Relaxed structures from a DFT study of gaseous Ti(NEtMe)2; name: bis(ethylmethylamido)titanium

They can include metastable forms and fragments. An ion may have rearranged or come apart. Learned potentials proposed many of the starting structures.

The neutral form of Ti(NEtMe)2 (6 C, 16 H, 2 N and 1 Ti atoms, triplet), relaxed in ωB97X-D3(BJ):
25
pbc="F F F"
Ti -0.353 0.627 -0.732
C -1.753 2.209 2.36
C -0.569 2.194 1.39
N 0.005 0.885 1.127
C 0.674 0.276 2.249
H -1.445 1.873 3.362
H -2.55 1.536 2.008
H -2.169 3.225 2.462
H 0.208 2.907 1.736
H -0.925 2.622 0.417
H 1.456 0.94 2.67
H -0.016 0.017 3.075
H 1.164 -0.656 1.93
C 1.362 -2.335 -0.551
C 0.808 -2.034 -1.936
N 0.101 -0.777 -1.953
C -0.447 -0.436 -3.252
H 0.548 -2.387 0.19
H 1.901 -3.296 -0.536
H 2.061 -1.544 -0.233
H 1.639 -2.019 -2.673
H 0.136 -2.859 -2.255
H -0.975 0.542 -3.21
H 0.332 -0.334 -4.034
H -1.192 -1.175 -3.611

The cation of Ti(NEtMe)2 (6 C, 16 H, 2 N and 1 Ti atoms, charge +1, doublet), relaxed in ωB97X-D3(BJ):
25
pbc="F F F"
Ti -0.155 0.075 -0.123
C -2.541 -0.78 -0.378
C -1.948 -1.784 0.619
N -0.556 -1.429 0.877
C 0.163 -2.282 1.806
H -2.558 0.258 0.025
H -3.591 -1.002 -0.611
H -2.025 -0.809 -1.365
H -2.021 -2.803 0.199
H -2.537 -1.764 1.553
H 0.199 -3.322 1.439
H 1.196 -1.924 1.925
H -0.318 -2.279 2.799
C -0.134 2.116 -1.646
C 1.301 2.108 -1.104
N 1.459 0.976 -0.197
C 2.768 0.818 0.409
H -0.31 2.953 -2.334
H -0.366 1.208 -2.247
H -0.89 2.255 -0.839
H 1.5 3.06 -0.581
H 2.01 2.036 -1.948
H 2.775 -0.061 1.071
H 3.034 1.703 1.012
H 3.545 0.675 -0.361

The anion of Ti(NEtMe)2 (6 C, 16 H, 2 N and 1 Ti atoms, charge -1, doublet), relaxed in ωB97X-D3(BJ):
25
pbc="F F F"
Ti 0.847 -1.225 -0.218
C 0.692 2.089 0.76
C 2.098 1.624 0.403
N 2.136 0.234 0.039
C 3.478 -0.207 -0.268
H 0.001 1.918 -0.082
H 0.679 3.164 1.011
H 0.308 1.524 1.625
H 2.49 2.259 -0.427
H 2.773 1.825 1.267
H 3.481 -1.276 -0.557
H 4.17 -0.109 0.599
H 3.93 0.353 -1.118
C -2.953 0.271 -0.577
C -2.108 -0.441 0.49
N -1.104 -1.331 -0.035
C -1.648 -2.571 -0.55
H -3.693 0.95 -0.115
H -3.504 -0.448 -1.205
H -2.302 0.863 -1.241
H -1.611 0.326 1.107
H -2.794 -0.988 1.178
H -2.32 -2.437 -1.424
H -2.217 -3.134 0.224
H -0.83 -3.234 -0.887
